Relaxed structures from a DFT study of a vacancy of Se in free-standing monolayer 1T-SnSe2

They can include metastable forms and reference structures, such as a clean host or a free molecule. Learned potentials proposed many of the starting structures, and made any amorphous part.

A slab (Se71Sn36, charge -1, net moment 1 μB), relaxed in HSE06:
107
Lattice="22.9362 0 0 -11.4681 19.8634 0 0 0 19" pbc="T T F"
Se -0.014 4.315 7.748
Se 4.02 4.502 7.678
Se 18.924 4.506 7.681
Se -1.938 7.707 7.797
Se 1.937 7.727 7.8
Se 1.991 1.055 7.891
Se 5.757 1.071 7.939
Se 20.943 1.074 7.904
Se 7.693 4.421 7.894
Se 11.478 4.426 7.943
Se 15.219 4.42 7.902
Se 13.357 7.744 7.934
Se 5.789 7.761 7.862
Se 9.58 7.76 7.935
Se 17.149 7.776 7.868
Se -3.845 11.04 7.913
Se 0.015 11.033 7.888
Se 3.825 11.044 7.916
Se -1.909 14.331 7.945
Se 1.914 14.321 7.948
Se 9.57 1.084 7.951
Se 13.369 1.095 7.959
Se 17.179 1.061 7.951
Se 7.682 11.088 7.968
Se 11.459 11.095 8.001
Se 15.275 11.086 7.965
Se -5.741 14.338 7.98
Se 5.743 14.354 7.99
Se -7.67 17.631 8.026
Se -3.814 17.631 7.958
Se -0.007 17.644 7.952
Se 3.834 17.633 7.969
Se 7.657 17.634 8.038
Se 9.586 14.416 8.079
Se 13.35 14.426 8.077
Se 11.472 17.865 8.295
Sn 2.164 3.355 9.043
Sn 20.762 3.362 9.052
Sn 0.002 6.579 9.293
Sn 5.81 3.287 9.431
Sn 17.122 3.291 9.443
Sn 3.861 6.642 9.352
Sn 19.075 6.644 9.355
Sn -1.906 9.912 9.432
Sn 1.911 9.913 9.433
Sn 9.575 3.31 9.508
Sn 13.359 3.309 9.513
Sn 7.668 6.633 9.457
Sn 11.468 6.635 9.507
Sn 15.268 6.633 9.462
Sn 5.747 9.944 9.483
Sn 17.192 9.944 9.481
Sn 9.566 9.955 9.533
Sn 13.373 9.954 9.533
Sn -3.821 13.233 9.511
Sn 0.001 13.225 9.495
Sn 3.825 13.234 9.518
Sn -1.908 16.538 9.515
Sn 1.91 16.538 9.521
Sn -7.656 19.848 9.546
Sn -3.806 19.847 9.507
Sn 0 19.848 9.519
Sn 3.807 19.847 9.519
Sn -7.646 13.259 9.566
Sn 7.649 13.261 9.572
Sn 11.47 13.279 9.629
Sn -5.731 16.553 9.556
Sn 5.733 16.556 9.57
Sn 7.656 19.851 9.561
Sn -9.553 16.599 9.705
Sn 9.558 16.602 9.712
Sn 0.004 0.154 9.999
Se -1.883 5.356 10.8
Se 1.889 5.376 10.799
Se 3.787 2.302 10.948
Se 0.016 8.723 10.947
Se 19.17 2.301 10.961
Se 5.713 5.51 10.955
Se 17.228 5.527 10.966
Se -3.805 8.757 10.991
Se 3.786 8.756 10.989
Se -1.896 12.099 11.043
Se 1.9 12.084 11.043
Se 7.642 2.223 11.063
Se 11.477 2.203 11.086
Se 15.274 2.224 11.073
Se 9.551 5.541 11.057
Se 13.384 5.529 11.058
Se 7.644 8.81 11.054
Se 11.458 8.82 11.088
Se 15.319 8.812 11.055
Se -5.704 12.095 11.084
Se 5.708 12.109 11.091
Se 9.545 12.121 11.141
Se 13.399 12.132 11.141
Se -3.791 15.426 11.091
Se -0.009 15.416 11.075
Se 3.811 15.425 11.101
Se -5.685 18.797 11.091
Se -1.899 18.751 11.079
Se 1.897 18.761 11.086
Se 5.686 18.788 11.104
Se -7.597 15.403 11.162
Se 7.59 15.407 11.169
Se 11.477 15.442 11.249
Se -9.311 18.691 11.313
Se 9.318 18.703 11.322

A slab (Se71Sn36, charge +2), relaxed in rev-vdW-DF2:
107
Lattice="23.0873 0 0 -11.5437 19.9942 0 0 0 19" pbc="T T F"
Se 3.971 4.513 7.786
Se 19.119 4.514 7.783
Se 11.545 17.632 7.784
Se 1.877 1.139 7.946
Se 5.776 1.111 7.943
Se 17.314 1.111 7.941
Se 21.211 1.138 7.947
Se 0 4.391 7.946
Se 7.733 4.446 7.931
Se 15.354 4.447 7.927
Se -1.925 7.779 7.942
Se 1.927 7.777 7.944
Se 5.794 7.806 7.931
Se 9.629 7.781 7.943
Se 13.458 7.781 7.941
Se 17.294 7.807 7.928
Se 11.544 11.097 7.942
Se 9.604 14.406 7.929
Se 13.484 14.406 7.929
Se -7.694 17.769 7.942
Se 7.695 17.771 7.942
Se 9.623 1.107 7.984
Se 13.464 1.107 7.982
Se 11.543 4.441 7.959
Se -3.845 11.113 7.983
Se 0.001 11.108 7.99
Se 3.847 11.112 7.984
Se 7.694 11.108 7.959
Se 15.394 11.109 7.958
Se -5.766 14.44 7.983
Se -1.921 14.441 8.004
Se 1.923 14.441 8.004
Se 5.768 14.439 7.983
Se -3.846 17.772 7.989
Se 0.001 17.77 8.003
Se 3.847 17.772 7.988
Sn 2.151 3.463 9.292
Sn 20.937 3.463 9.293
Sn 11.544 19.732 9.292
Sn 5.841 3.337 9.514
Sn 17.245 3.338 9.508
Sn 0 6.7 9.538
Sn 3.889 6.722 9.513
Sn 7.718 6.677 9.537
Sn 15.37 6.678 9.533
Sn 19.2 6.723 9.509
Sn 11.544 13.304 9.535
Sn 9.59 16.598 9.51
Sn 13.499 16.598 9.511
Sn -7.664 19.976 9.537
Sn 7.666 19.977 9.539
Sn 9.638 3.334 9.57
Sn 13.449 3.334 9.567
Sn 11.544 6.668 9.555
Sn -5.782 10.012 9.568
Sn -1.925 10.015 9.582
Sn 1.926 10.015 9.583
Sn 5.783 10.012 9.57
Sn 9.623 9.995 9.556
Sn 13.465 9.995 9.555
Sn -7.687 13.313 9.569
Sn -3.842 13.332 9.6
Sn 0.001 13.336 9.61
Sn 3.844 13.332 9.6
Sn 7.689 13.312 9.569
Sn -5.755 16.652 9.583
Sn -1.917 16.658 9.61
Sn 1.919 16.659 9.609
Sn 5.757 16.652 9.581
Sn -3.83 19.986 9.583
Sn 0.001 19.989 9.599
Sn 3.832 19.986 9.58
Se 3.772 2.253 11.07
Se 19.317 2.254 11.069
Se -1.914 5.471 11.069
Se 1.913 5.47 11.07
Se 5.752 5.542 11.108
Se 17.336 5.542 11.103
Se 11.544 15.575 11.106
Se -9.685 18.935 11.069
Se 9.687 18.934 11.069
Se 7.676 2.227 11.169
Se 11.545 2.227 11.189
Se 15.414 2.227 11.166
Se 9.612 5.557 11.16
Se 13.477 5.557 11.157
Se -3.842 8.864 11.167
Se 0 8.86 11.176
Se 3.842 8.865 11.169
Se 7.695 8.877 11.16
Se 11.545 8.886 11.159
Se 15.394 8.877 11.157
Se -5.776 12.216 11.189
Se -1.924 12.21 11.205
Se 1.925 12.21 11.205
Se 5.777 12.216 11.19
Se 9.627 12.225 11.159
Se 13.462 12.225 11.158
Se -7.711 15.567 11.168
Se -3.855 15.555 11.205
Se 0.001 15.551 11.217
Se 3.857 15.556 11.204
Se 7.712 15.568 11.167
Se -5.794 18.896 11.176
Se -1.93 18.888 11.205
Se 1.933 18.888 11.203
Se 5.795 18.897 11.174

A slab (Se71Sn36, charge +1, net moment 1 μB), relaxed in rev-vdW-DF2:
107
Lattice="23.0873 0 0 -11.5437 19.9942 0 0 0 19" pbc="T T F"
Se 3.968 4.51 7.795
Se 19.12 4.51 7.802
Se 11.543 17.636 7.808
Se 1.866 1.14 7.933
Se 5.785 1.117 7.944
Se 21.222 1.141 7.937
Se -0.001 4.374 7.925
Se 7.734 4.439 7.94
Se 15.356 4.439 7.946
Se -1.938 7.782 7.936
Se 1.938 7.783 7.934
Se 5.79 7.808 7.936
Se 17.298 7.807 7.94
Se 9.601 14.412 7.946
Se 13.487 14.411 7.945
Se -7.697 17.757 7.947
Se 9.618 1.111 7.987
Se 13.472 1.111 7.99
Se 17.303 1.117 7.951
Se 11.545 4.442 7.975
Se 9.636 7.783 7.96
Se 13.454 7.783 7.962
Se -3.849 11.105 7.979
Se 0 11.109 7.977
Se 3.849 11.106 7.979
Se 7.699 11.108 7.971
Se 11.544 11.092 7.962
Se 15.39 11.107 7.972
Se -5.776 14.443 7.984
Se -1.918 14.445 7.993
Se 1.919 14.446 7.995
Se 5.776 14.444 7.987
Se -3.847 17.772 7.986
Se 0.001 17.766 7.998
Se 3.849 17.773 7.99
Se 7.697 17.758 7.952
Sn 2.14 3.456 9.297
Sn 20.948 3.456 9.303
Sn 11.544 19.744 9.312
Sn 5.836 3.334 9.519
Sn 17.252 3.334 9.526
Sn 0 6.683 9.528
Sn 3.882 6.718 9.513
Sn 7.714 6.675 9.548
Sn 19.206 6.718 9.518
Sn 9.59 16.605 9.529
Sn 13.498 16.605 9.527
Sn -7.679 19.984 9.541
Sn 7.68 19.984 9.547
Sn 9.636 3.333 9.58
Sn 13.452 3.333 9.583
Sn 11.544 6.667 9.574
Sn 15.374 6.675 9.553
Sn -5.781 10.01 9.575
Sn -1.922 10.008 9.571
Sn 1.923 10.008 9.571
Sn 5.782 10.01 9.573
Sn 9.622 9.995 9.573
Sn 13.466 9.995 9.574
Sn -7.689 13.314 9.579
Sn -3.844 13.331 9.592
Sn 0 13.334 9.596
Sn 3.844 13.331 9.593
Sn 7.69 13.314 9.581
Sn 11.544 13.308 9.556
Sn -5.76 16.657 9.581
Sn -1.919 16.659 9.601
Sn 1.92 16.659 9.603
Sn 5.761 16.657 9.586
Sn -3.838 19.986 9.581
Sn 0 19.989 9.599
Sn 3.839 19.987 9.586
Se 3.774 2.273 11.081
Se 19.314 2.273 11.087
Se -1.927 5.467 11.078
Se 1.929 5.466 11.074
Se 5.745 5.54 11.114
Se 17.342 5.541 11.12
Se 11.545 15.579 11.125
Se -9.697 18.922 11.088
Se 9.699 18.922 11.091
Se 7.675 2.224 11.172
Se 11.543 2.23 11.198
Se 15.412 2.225 11.178
Se 9.617 5.553 11.173
Se 13.47 5.553 11.176
Se -3.838 8.868 11.167
Se 0.001 8.866 11.163
Se 3.839 8.867 11.164
Se 7.693 8.884 11.17
Se 11.544 8.886 11.176
Se 15.395 8.886 11.173
Se -5.777 12.213 11.192
Se -1.918 12.205 11.191
Se 1.918 12.204 11.192
Se 5.778 12.212 11.193
Se 9.62 12.219 11.175
Se 13.469 12.219 11.175
Se 0 15.549 11.205
Se -7.706 15.566 11.174
Se -3.854 15.559 11.197
Se 3.854 15.559 11.2
Se 7.707 15.565 11.177
Se -5.787 18.892 11.175
Se -1.937 18.883 11.199
Se 1.936 18.883 11.202
Se 5.788 18.892 11.18

A slab (Se71Sn36), relaxed in rev-vdW-DF2:
107
Lattice="23.0873 0 0 -11.5437 19.9942 0 0 0 19" pbc="T T F"
Se 4.017 4.525 7.709
Se 19.074 4.524 7.711
Se 0 4.362 7.796
Se -1.936 7.799 7.846
Se 1.938 7.8 7.846
Se 1.977 1.108 7.899
Se 5.773 1.091 7.935
Se 17.316 1.091 7.935
Se 21.112 1.108 7.901
Se 7.748 4.443 7.908
Se 15.34 4.442 7.908
Se 5.818 7.831 7.889
Se 9.633 7.802 7.94
Se 13.456 7.802 7.939
Se 17.271 7.831 7.889
Se -3.854 11.115 7.945
Se 0.001 11.102 7.931
Se 3.855 11.114 7.945
Se 9.636 1.108 7.968
Se 13.452 1.109 7.968
Se 11.545 4.441 7.953
Se 7.711 11.136 7.967
Se 11.544 11.133 7.979
Se 15.378 11.136 7.967
Se -5.766 14.449 7.985
Se -1.926 14.439 7.976
Se 1.928 14.439 7.976
Se 5.768 14.449 7.986
Se 9.64 14.481 8.014
Se 13.448 14.481 8.014
Se -7.7 17.746 7.99
Se -3.846 17.739 7.974
Se 3.848 17.739 7.974
Se 7.701 17.746 7.99
Se 0.001 17.762 7.978
Se 11.545 17.866 8.107
Sn 2.166 3.411 9.14
Sn 20.924 3.411 9.143
Sn 0.001 6.658 9.391
Sn 3.884 6.7 9.429
Sn 19.205 6.7 9.429
Sn 5.84 3.32 9.477
Sn 17.249 3.32 9.476
Sn 7.714 6.676 9.51
Sn 15.375 6.676 9.509
Sn -5.781 10.012 9.541
Sn -1.922 9.996 9.514
Sn 1.924 9.996 9.515
Sn 5.783 10.012 9.541
Sn 9.636 3.331 9.557
Sn 13.453 3.331 9.558
Sn 11.544 6.675 9.551
Sn 9.626 10.012 9.566
Sn 13.463 10.013 9.565
Sn -7.696 13.337 9.593
Sn -3.849 13.33 9.574
Sn 0.001 13.324 9.567
Sn 3.851 13.33 9.575
Sn 7.698 13.337 9.593
Sn 11.544 13.346 9.613
Sn -9.612 16.67 9.64
Sn -5.77 16.662 9.591
Sn -1.922 16.654 9.582
Sn 1.924 16.654 9.582
Sn 5.772 16.662 9.592
Sn 9.614 16.671 9.64
Sn -7.695 19.978 9.565
Sn -3.84 19.981 9.559
Sn 0.001 19.982 9.576
Sn 3.841 19.981 9.559
Sn 7.697 19.978 9.566
Sn 0.001 0.008 9.773
Se -1.883 5.409 10.934
Se 1.885 5.408 10.933
Se 3.785 2.314 11.031
Se 19.303 2.314 11.032
Se 7.684 2.251 11.146
Se 15.405 2.251 11.146
Se 5.755 5.54 11.055
Se 17.334 5.54 11.055
Se 9.609 5.557 11.14
Se 13.48 5.558 11.14
Se -3.827 8.839 11.101
Se 0.001 8.821 11.076
Se 3.829 8.839 11.101
Se 7.687 8.875 11.139
Se 15.402 8.875 11.138
Se 11.544 2.224 11.171
Se 11.545 8.888 11.16
Se -5.749 12.182 11.177
Se -1.923 12.18 11.154
Se 1.925 12.18 11.154
Se 5.751 12.182 11.177
Se 9.622 12.2 11.194
Se 13.467 12.2 11.193
Se -7.678 15.54 11.206
Se -3.842 15.547 11.186
Se 0.001 15.543 11.179
Se 3.843 15.547 11.187
Se 7.68 15.54 11.206
Se 11.544 15.558 11.234
Se -5.763 18.907 11.171
Se -1.914 18.88 11.176
Se 1.916 18.88 11.176
Se 5.764 18.907 11.171
Se -9.447 18.818 11.29
Se 9.449 18.817 11.291

A slab (Se71Sn36, charge -2), relaxed in rev-vdW-DF2:
107
Lattice="23.0873 0 0 -11.5437 19.9942 0 0 0 19" pbc="T T F"
Se 3.968 4.495 7.817
Se 19.12 4.511 7.771
Se 11.558 17.647 7.82
Se 1.9 1.125 7.892
Se 17.303 1.104 7.933
Se 21.194 1.16 7.891
Se -0.028 4.39 7.889
Se 7.713 4.44 7.949
Se 15.327 4.442 7.941
Se -1.925 7.788 7.926
Se 1.933 7.813 7.938
Se 5.801 7.805 7.938
Se 17.284 7.832 7.939
Se 9.609 14.402 7.941
Se 7.667 17.748 7.944
Se 5.782 1.131 7.952
Se 9.626 1.103 8
Se 13.457 1.123 8.001
Se 11.555 4.433 7.983
Se 9.625 7.797 7.968
Se 13.462 7.779 7.961
Se -3.865 11.113 7.997
Se 0.019 11.108 7.992
Se 3.829 11.113 7.996
Se 7.707 11.103 7.982
Se 11.528 11.094 7.968
Se 15.406 11.105 7.982
Se -5.762 14.439 7.999
Se 1.924 14.442 8.011
Se 13.479 14.428 7.95
Se -1.927 14.46 8.018
Se 5.759 14.456 7.999
Se -7.708 17.755 7.952
Se -3.826 17.761 8.004
Se -0.018 17.767 8.019
Se 3.859 17.759 7.997
Sn 2.114 3.441 9.314
Sn 20.947 3.458 9.253
Sn 11.546 19.78 9.319
Sn 3.85 -0.001 9.546
Sn 5.826 3.335 9.528
Sn 17.254 3.333 9.51
Sn -3.879 6.718 9.506
Sn 0.004 6.676 9.523
Sn 3.877 6.715 9.518
Sn -9.594 16.615 9.529
Sn 9.591 16.614 9.523
Sn 7.688 19.986 9.532
Sn 9.632 3.335 9.594
Sn 13.453 3.335 9.59
Sn 7.708 6.675 9.558
Sn 11.543 6.669 9.581
Sn 15.378 6.673 9.552
Sn -5.781 10.01 9.587
Sn -1.919 10.004 9.583
Sn 1.921 10.006 9.587
Sn 5.779 10.009 9.588
Sn 9.62 9.997 9.58
Sn 13.464 9.996 9.58
Sn -3.846 13.333 9.615
Sn -0.001 13.333 9.619
Sn 3.845 13.332 9.613
Sn 7.689 13.318 9.591
Sn 11.541 13.314 9.559
Sn 15.396 13.318 9.594
Sn -5.767 16.665 9.597
Sn -1.922 16.661 9.626
Sn 1.922 16.662 9.621
Sn 5.764 16.66 9.594
Sn -3.847 19.989 9.598
Sn -0.001 19.992 9.617
Sn 3.844 19.988 9.591
Se 3.808 2.279 11.1
Se 19.356 2.278 11.065
Se -1.912 5.427 11.061
Se 1.918 5.492 11.095
Se 5.754 5.528 11.124
Se 17.336 5.544 11.119
Se 11.558 15.579 11.126
Se -9.686 18.891 11.101
Se 9.672 18.919 11.101
Se 7.654 2.241 11.187
Se 11.564 2.233 11.214
Se 15.403 2.241 11.179
Se 13.478 5.544 11.18
Se 9.609 5.565 11.188
Se -3.857 8.866 11.174
Se 0.015 8.86 11.173
Se 3.825 8.87 11.178
Se 7.713 8.884 11.182
Se 11.525 8.897 11.184
Se 15.407 8.883 11.179
Se -5.771 12.195 11.211
Se -1.931 12.208 11.217
Se 1.928 12.19 11.214
Se 5.769 12.22 11.216
Se 9.631 12.205 11.183
Se 13.453 12.222 11.188
Se -7.733 15.578 11.187
Se -3.845 15.56 11.219
Se -0.014 15.558 11.229
Se 3.873 15.56 11.217
Se 7.7 15.577 11.182
Se -5.805 18.903 11.195
Se -1.931 18.877 11.22
Se 1.928 18.895 11.221
Se 5.802 18.884 11.18
